Relaxed structures from a DFT study of interstitial Cu at the As core of the 90° Shockley partial in GaAs (F-43m)

They can include metastable forms and reference structures, such as a clean host or a free molecule. Learned potentials proposed many of the starting structures, and made any amorphous part.

The defect in the dipole's cell (As288CuGa288, net moment 1 μB), relaxed in r2SCAN:
577
Lattice="19.6274 -19.6999 0.0151 21.968 19.6999 -0.0305 0 0 16.0337" pbc="T T T"
Ga 22.715 -15.99 0.009
As 22.619 -13.534 0.007
As 10.97 -10.285 0.009
As 17.958 -10.268 0.007
As 24.882 -10.225 0.004
Ga 20.279 -9.443 0.006
As 20.32 -6.985 0.01
As 27.217 -6.97 0.007
Ga 15.698 -6.158 0.001
Ga 22.638 -6.156 0.009
Ga 29.525 -6.177 0.02
Ga 8.602 -6.125 0.012
As 36.296 -3.863 0.023
As 8.513 -3.663 0.015
As 15.825 -3.699 0
As 22.753 -3.699 0.012
As 29.615 -3.72 0.033
Ga 3.824 -2.866 0.009
Ga 18.185 -2.883 0.007
Ga 25.069 -2.862 0.01
As 38.322 -0.456 -0.006
As 18.511 -0.436 0.007
As 25.323 -0.407 0.013
Ga 1.131 0.417 0.015
Ga 20.831 0.416 -0.004
Ga 27.628 0.462 0.007
As 35.4 2.753 -0.017
As 21.121 2.863 0.003
As 28.061 2.882 0.012
As 14.346 2.999 -0.004
Ga 16.633 3.745 0.002
Ga 23.449 3.707 0.007
As 30.554 6.116 0.021
As 16.706 6.177 0.006
As 23.569 6.162 0.001
Ga 32.911 6.914 -0.019
Ga 19.002 6.98 -0.001
Ga 25.895 6.986 0.005
As 12.134 9.421 -0.013
As 19.029 9.422 0.001
As 25.941 9.446 -0.004
Ga 14.435 10.205 0.02
Ga 21.323 10.258 -0.008
Ga 28.266 10.268 0.004
As 21.293 12.711 -0.014
As 28.249 12.732 -0.011
Ga 16.721 13.416 0.005
Ga 23.592 13.542 -0.016
As 23.492 15.997 -0.026
Ga 18.893 16.779 -0.009
As 3.476 -0.413 0.069
Ga 7.907 0.416 0.061
Ga 30.457 3.635 0.059
As 14.421 12.638 0.054
Ga 31.937 -2.997 0.201
Ga 13.886 0.616 0.263
As 32.478 -0.62 0.682
Ga 11.628 0.616 1.32
As 34.764 -0.655 1.787
Ga 12.179 -6.068 1.942
As 12.24 -3.58 1.857
As 10.958 2.935 1.901
Ga 8.698 7.023 1.95
As 16.97 -16.832 2
Ga 19.272 -15.989 2.008
As 19.16 -13.538 2.007
As 26.041 -13.497 1.991
Ga 14.453 -12.767 2.008
Ga 21.465 -12.714 2.008
As 14.458 -10.281 2.004
As 21.436 -10.26 2.008
As 28.307 -10.247 1.993
Ga 30.618 -9.497 2.003
Ga 9.814 -9.408 2.018
Ga 16.792 -9.449 2.013
Ga 23.739 -9.428 2.01
As 30.618 -7.072 2.01
As 16.837 -6.979 2.02
As 23.773 -6.977 2.01
As 9.831 -6.911 2.01
Ga 19.174 -6.164 2.017
Ga 26.081 -6.164 2.007
As 5.037 -3.667 2.021
As 19.297 -3.704 2.026
As 26.173 -3.709 2.006
Ga 35.147 -3.063 2.014
Ga 21.633 -2.868 2.018
Ga 28.479 -2.913 2.014
Ga 14.678 -2.826 1.985
As 28.745 -0.454 1.954
As 21.896 -0.415 2.027
Ga 17.482 0.409 2.035
Ga 24.219 0.439 2.012
Ga 39.348 0.424 1.998
As 4.234 2.877 1.998
As 17.702 2.861 2.008
As 24.584 2.881 2.017
Ga 34.128 3.54 1.984
Ga 20.006 3.691 2.012
Ga 26.946 3.705 2.037
Ga 6.485 3.765 1.961
Ga 13.202 3.823 1.975
As 34.084 6.048 1.98
As 20.122 6.143 2.005
As 13.262 6.241 2.004
As 27.058 6.165 2.015
Ga 15.571 6.978 2.01
Ga 22.427 6.985 2.006
Ga 29.411 6.956 2.035
As 15.585 9.41 2.021
As 22.473 9.441 1.999
As 29.452 9.44 2.008
Ga 17.882 10.213 2.012
Ga 24.784 10.275 1.999
As 17.861 12.651 2.017
As 24.768 12.734 1.991
Ga 20.137 13.509 1.997
Ga 27.084 13.572 1.995
As 20.046 15.96 1.991
Ga 22.317 16.809 1.984
As 22.025 19.268 1.996
Ga 32.914 -6.315 2.107
Ga 7.355 -2.799 2.059
As 15.185 -0.41 2.067
Ga 4.657 0.433 2.06
As 31.662 2.778 2.074
As 32.891 -3.896 2.22
As 7.042 -0.342 2.2
Ga 31.022 0.39 2.365
As 11.75 -0.368 3.652
Ga 11.184 -2.765 3.915
As 38.135 -0.441 3.921
Ga 27.649 0.401 3.939
Ga 35.751 0.388 3.851
Ga 9.85 3.814 3.931
As 9.84 6.243 3.948
As 20.434 -16.824 4.014
Ga 22.722 -15.987 4.017
As 15.668 -13.554 4.008
As 22.612 -13.539 4.013
Ga 17.989 -12.726 4.011
Ga 24.903 -12.713 4.009
As 10.978 -10.274 4.017
As 17.968 -10.266 4.013
As 24.865 -10.268 4.012
Ga 27.161 -9.467 4.003
Ga 13.301 -9.403 4.001
Ga 20.287 -9.444 4.013
As 20.33 -6.987 4.015
As 27.165 -7.035 4.012
As 13.324 -6.911 3.983
Ga 29.476 -6.321 4.012
Ga 22.645 -6.154 4.014
Ga 15.68 -6.123 4.023
Ga 8.678 -6.016 4.021
As 29.469 -3.906 4.003
As 36.276 -3.795 4.031
As 15.774 -3.654 4.036
As 22.764 -3.699 4.014
As 8.705 -3.504 4.027
Ga 3.806 -2.875 4.017
Ga 18.155 -2.862 4.029
Ga 25.08 -2.869 4.01
As 3.479 -0.42 4.023
As 25.336 -0.416 4
Ga 1.163 0.428 4.007
As 28.126 2.835 4.027
As 35.41 2.833 3.971
As 14.274 2.874 3.964
As 21.126 2.865 4.019
As 7.568 3.001 3.99
Ga 16.572 3.679 4.006
Ga 23.452 3.712 4.018
Ga 37.743 3.686 3.967
As 16.676 6.128 4.011
As 23.578 6.171 4.01
Ga 18.978 6.946 4.009
Ga 32.931 6.929 3.994
Ga 12.133 7.025 4.007
Ga 25.905 7.006 4.012
As 12.13 9.45 4.013
As 19.021 9.393 4.009
As 25.963 9.471 4.002
Ga 14.447 10.184 4.035
Ga 21.313 10.243 4.004
Ga 28.295 10.309 4.001
As 21.291 12.697 3.999
As 28.309 12.791 3.992
Ga 16.711 13.459 4.017
Ga 23.587 13.531 3.994
As 23.484 15.985 3.988
Ga 18.884 16.807 3.979
As 18.482 -0.416 4.091
Ga 14.049 0.405 4.057
Ga 20.823 0.418 4.057
Ga 30.556 3.605 4.094
As 30.582 6.097 4.052
As 14.441 12.607 4.07
Ga 31.691 -3.045 4.203
Ga 8.067 0.617 4.273
As 31.16 -0.635 4.702
Ga 10.319 0.611 5.343
As 28.881 -0.606 5.793
As 34.826 -0.489 5.886
Ga 39.281 0.413 5.931
As 10.934 2.934 5.914
As 16.956 -16.833 6.01
Ga 19.265 -15.998 6.018
As 19.155 -13.543 6.02
As 26.039 -13.494 6.028
Ga 14.501 -12.714 6.013
Ga 21.462 -12.721 6.021
As 21.431 -10.265 6.021
As 14.483 -10.244 6.003
As 28.309 -10.248 6.008
Ga 30.613 -9.471 6.035
Ga 9.816 -9.403 6.021
Ga 16.814 -9.432 6.016
Ga 23.733 -9.437 6.015
As 16.857 -6.971 6.013
As 23.763 -6.988 6.02
As 30.611 -7.042 6.042
As 9.831 -6.91 6.024
Ga 19.192 -6.158 6.019
Ga 26.07 -6.19 6.019
Ga 12.177 -6.066 6.007
As 5.017 -3.693 6.011
As 19.32 -3.702 6.019
As 26.142 -3.744 6.022
As 12.229 -3.575 6.005
Ga 28.446 -3.011 5.995
Ga 35.103 -2.955 5.998
Ga 21.658 -2.867 6.023
Ga 7.326 -2.822 6.013
As 21.976 -0.42 6.034
Ga 24.302 0.437 6.024
As 4.229 2.888 6.012
As 17.675 2.857 6.019
As 24.601 2.885 6.016
Ga 13.224 3.725 5.976
Ga 19.992 3.681 6.015
Ga 26.96 3.702 6.003
Ga 34.231 3.672 6.013
Ga 6.492 3.768 6.021
As 20.114 6.135 6.014
As 34.149 6.14 5.997
As 13.249 6.171 5.998
As 27.064 6.166 6.01
Ga 15.555 6.947 6.017
Ga 8.704 7.015 5.97
Ga 22.421 6.979 6.009
Ga 29.408 6.982 6.023
As 15.583 9.381 6.031
As 22.47 9.434 6.006
As 29.45 9.458 6.007
Ga 17.878 10.203 6.009
Ga 24.781 10.266 6.003
As 17.863 12.645 6.003
As 24.762 12.723 5.996
Ga 20.135 13.52 5.997
Ga 27.075 13.554 5.989
As 20.039 15.976 5.984
Ga 22.314 16.824 5.987
As 22.009 19.283 5.968
Ga 32.914 -6.293 6.075
As 32.885 -3.862 6.135
Ga 14.638 -2.796 6.063
As 6.784 -0.405 6.098
Ga 4.5 0.433 6.05
Ga 17.304 0.416 6.086
As 31.9 2.815 6.104
As 14.912 -0.343 6.205
Ga 32.584 0.424 6.368
As 10.2 -0.394 7.659
Ga 10.829 -2.788 7.918
Ga 35.949 0.368 7.86
Ga 9.864 3.784 7.934
As 20.427 -16.825 8.027
Ga 22.716 -15.988 8.029
As 15.672 -13.544 8.022
As 22.618 -13.533 8.027
Ga 17.992 -12.717 8.027
Ga 24.9 -12.669 8.021
As 10.98 -10.26 8.03
As 17.968 -10.255 8.026
As 24.879 -10.227 8.022
Ga 13.313 -9.427 8.012
Ga 20.289 -9.435 8.027
Ga 27.184 -9.422 8.013
As 13.357 -6.951 7.991
As 20.332 -6.976 8.029
As 27.212 -6.975 8.026
Ga 29.519 -6.183 8.045
Ga 8.604 -6.123 8.03
Ga 15.706 -6.15 8.021
Ga 22.651 -6.149 8.029
As 36.264 -3.815 7.975
As 8.516 -3.662 8.035
As 15.831 -3.692 8.019
As 22.779 -3.69 8.031
As 29.578 -3.726 8.04
Ga 3.83 -2.864 8.027
Ga 18.193 -2.877 8.027
Ga 25.104 -2.856 8.03
As 18.519 -0.432 8.026
As 25.512 -0.414 7.965
As 38.255 -0.448 7.96
Ga 1.138 0.422 8.03
Ga 20.844 0.416 8.015
Ga 27.916 0.427 7.956
As 35.435 2.806 8.003
As 7.621 2.891 8.003
As 21.123 2.864 8.017
As 28.17 2.872 7.981
As 14.341 2.999 8.015
Ga 30.574 3.642 8.045
Ga 16.628 3.746 8.022
Ga 23.449 3.709 8.01
Ga 37.745 3.695 7.999
As 30.587 6.125 8.014
As 9.834 6.216 7.97
As 16.703 6.177 8.026
As 23.569 6.164 8.013
Ga 32.934 6.948 8.002
Ga 12.131 6.995 8.001
Ga 18.999 6.978 8.016
Ga 25.895 6.988 8.008
As 12.13 9.426 8.015
As 19.031 9.418 8.014
As 25.943 9.447 8.007
Ga 14.44 10.186 8.03
Ga 21.324 10.26 8.009
Ga 28.265 10.279 8.006
As 21.298 12.712 8.002
As 28.25 12.739 8.001
Ga 16.709 13.445 7.993
Ga 23.596 13.544 8
As 23.498 15.999 7.99
Ga 18.877 16.788 7.984
As 3.482 -0.411 8.085
Ga 7.909 0.419 8.084
As 14.428 12.615 8.053
Ga 31.901 -3.018 8.194
Ga 13.882 0.617 8.282
As 32.463 -0.62 8.618
Ga 11.625 0.616 9.346
As 34.76 -0.652 9.723
As 12.242 -3.579 9.877
As 10.956 2.936 9.921
As 16.968 -16.835 10.026
Ga 19.27 -15.99 10.033
As 19.16 -13.538 10.03
As 26.041 -13.493 10.01
Ga 14.459 -12.761 10.028
Ga 21.466 -12.711 10.03
As 14.463 -10.275 10.024
As 21.441 -10.256 10.029
As 28.306 -10.24 10.015
Ga 30.61 -9.478 10.031
Ga 9.817 -9.401 10.039
Ga 16.797 -9.444 10.032
Ga 23.745 -9.421 10.031
As 16.844 -6.974 10.039
As 23.785 -6.969 10.032
As 30.61 -7.048 10.045
As 9.833 -6.906 10.03
Ga 19.182 -6.159 10.035
Ga 12.181 -6.065 9.963
Ga 26.094 -6.149 10.031
As 5.036 -3.667 10.04
As 19.313 -3.698 10.042
As 26.204 -3.692 10.035
Ga 35.136 -3.073 9.99
Ga 21.654 -2.862 10.033
Ga 14.679 -2.825 10.002
As 21.963 -0.413 10.014
As 28.84 -0.435 10.036
Ga 17.481 0.412 10.049
Ga 24.321 0.429 9.97
Ga 39.313 0.417 9.976
As 4.234 2.878 10.018
As 17.702 2.864 10.025
As 24.605 2.879 10.001
Ga 34.13 3.552 10.006
Ga 20.007 3.693 10.023
Ga 26.966 3.693 9.994
Ga 6.485 3.768 9.982
Ga 13.201 3.824 9.995
As 20.122 6.145 10.021
As 34.093 6.058 10.001
As 13.262 6.241 10.024
As 27.066 6.16 10.002
Ga 8.698 7.029 9.971
Ga 15.57 6.981 10.03
Ga 22.428 6.986 10.018
Ga 29.406 6.988 10.007
As 15.583 9.412 10.04
As 22.473 9.442 10.015
As 29.449 9.463 10.006
Ga 17.88 10.216 10.014
Ga 24.785 10.275 10.012
As 17.857 12.655 10.001
As 24.768 12.734 10.008
Ga 20.133 13.513 10.004
Ga 27.084 13.571 10.012
As 20.037 15.964 9.986
Ga 22.309 16.812 9.989
As 22.002 19.269 9.989
Ga 32.922 -6.34 10.093
Ga 28.517 -2.89 10.054
Ga 7.355 -2.798 10.079
As 15.185 -0.409 10.083
Ga 4.656 0.433 10.081
As 31.667 2.84 10.101
As 32.902 -3.935 10.18
As 7.041 -0.342 10.22
Ga 31.117 0.45 10.351
As 11.754 -0.369 11.673
Ga 11.183 -2.765 11.934
As 38.143 -0.452 11.913
Ga 35.729 0.318 11.876
As 20.435 -16.824 12.033
Ga 22.724 -15.983 12.037
As 15.649 -13.582 12.029
As 22.619 -13.532 12.033
Ga 17.974 -12.739 12.033
Ga 24.909 -12.697 12.029
As 10.978 -10.279 12.038
As 17.962 -10.277 12.031
As 24.882 -10.247 12.031
Ga 13.298 -9.408 12.021
Ga 20.283 -9.447 12.033
Ga 27.179 -9.427 12.024
As 20.332 -6.989 12.033
As 27.203 -6.984 12.037
As 13.325 -6.915 12.001
Ga 22.649 -6.15 12.034
Ga 15.68 -6.125 12.04
Ga 8.677 -6.014 12.04
As 36.291 -3.833 11.999
As 22.779 -3.695 12.035
As 8.703 -3.503 12.046
Ga 3.797 -2.878 12.032
Ga 18.158 -2.862 12.039
Ga 25.1 -2.861 12.038
As 3.463 -0.421 12.033
As 25.35 -0.406 12.009
Ga 1.141 0.423 12.012
Ga 20.847 0.416 12.041
Ga 27.656 0.452 11.982
As 35.368 2.764 11.992
As 14.277 2.873 11.981
As 21.134 2.865 12.023
As 28.085 2.886 12.024
As 7.568 3.002 12.008
Ga 16.574 3.683 12.023
Ga 23.463 3.705 12.013
Ga 37.707 3.652 11.997
Ga 9.85 3.816 11.951
As 16.677 6.133 12.031
As 9.841 6.245 11.966
As 23.583 6.165 12.016
As 30.55 6.185 12.034
Ga 32.925 6.922 12.014
Ga 12.133 7.028 12.025
Ga 18.979 6.952 12.024
Ga 25.911 6.997 12.011
As 19.016 9.401 12.02
As 12.13 9.453 12.029
As 25.964 9.465 12.011
Ga 21.311 10.245 12.019
Ga 28.294 10.307 12.015
As 21.283 12.699 12.012
As 28.308 12.79 12.009
Ga 16.716 13.437 12.007
Ga 23.581 13.531 12.008
As 23.472 15.985 11.999
Ga 18.885 16.799 11.981
Ga 29.509 -6.207 12.05
As 29.572 -3.764 12.058
As 15.776 -3.656 12.051
As 18.498 -0.416 12.092
Ga 14.052 0.405 12.074
Ga 30.464 3.734 12.054
Ga 14.444 10.195 12.054
As 14.435 12.618 12.084
Ga 31.846 -2.944 12.164
As 32.341 -0.558 12.199
Ga 8.066 0.617 12.294
Ga 10.316 0.611 13.358
Ga 39.269 0.392 13.949
Ga 30.836 0.467 13.856
As 10.936 2.932 13.93
As 16.945 -16.852 14.028
Ga 19.254 -16.006 14.034
As 19.151 -13.55 14.037
As 26.042 -13.49 14.044
Ga 14.441 -12.784 14.029
Ga 21.46 -12.72 14.037
As 14.455 -10.294 14.019
As 21.435 -10.263 14.038
As 28.315 -10.238 14.024
Ga 16.79 -9.461 14.031
Ga 30.616 -9.455 14.046
Ga 9.813 -9.407 14.04
Ga 23.739 -9.425 14.032
As 16.843 -6.992 14.029
As 23.777 -6.973 14.039
As 9.83 -6.913 14.041
Ga 19.179 -6.17 14.033
Ga 26.085 -6.153 14.04
Ga 12.175 -6.069 14.024
As 5.011 -3.697 14.027
As 19.309 -3.712 14.031
As 12.23 -3.577 14.022
Ga 35.224 -3.054 14.036
Ga 21.647 -2.874 14.033
Ga 7.319 -2.821 14.029
As 35.136 -0.645 13.999
As 21.95 -0.424 14.037
As 28.64 -0.446 14.035
Ga 24.263 0.441 14.024
As 4.231 2.887 14.027
As 17.683 2.857 14.032
As 24.582 2.886 14.031
Ga 34.102 3.485 14.018
Ga 13.226 3.724 13.992
Ga 20.002 3.681 14.026
Ga 26.927 3.721 14.027
Ga 6.493 3.771 14.037
As 34.076 6.014 14.014
As 20.118 6.137 14.027
As 13.252 6.169 14.012
As 27.052 6.178 14.028
Ga 8.705 7.023 13.985
Ga 15.554 6.957 14.036
Ga 22.428 6.973 14.022
As 22.469 9.431 14.021
As 29.444 9.464 14.03
Ga 17.878 10.207 14.025
Ga 24.782 10.259 14.017
As 17.856 12.646 14.019
As 24.758 12.718 14.011
Ga 20.128 13.519 14.015
Ga 27.072 13.547 14.008
As 20.028 15.974 14.001
Ga 22.304 16.82 14.003
As 22.003 19.279 13.984
As 30.626 -7.023 14.055
Ga 32.924 -6.254 14.099
As 26.189 -3.7 14.052
Ga 28.505 -2.913 14.056
Ga 14.639 -2.796 14.077
As 6.773 -0.405 14.112
Ga 4.488 0.429 14.063
Ga 17.315 0.415 14.093
As 31.594 2.82 14.058
Ga 29.394 6.991 14.051
As 15.58 9.394 14.052
As 32.937 -3.829 14.155
As 14.921 -0.343 14.218
Cu 32.944 -0.236 14.51
As 10.197 -0.394 15.671
Ga 10.827 -2.788 15.932
Ga 9.865 3.784 15.948
As 20.427 -16.828 16.039
As 15.654 -13.564 16.036
Ga 17.978 -12.729 16.039
Ga 24.9 -12.668 16.036
Ga 13.301 -9.444 16.025
Ga 27.186 -9.418 16.027
As 13.351 -6.964 16.005
Ga 36.021 0.339 15.99
As 7.622 2.89 16.017
Ga 37.712 3.675 16.003
As 9.835 6.216 15.983
Ga 12.134 6.992 16.012
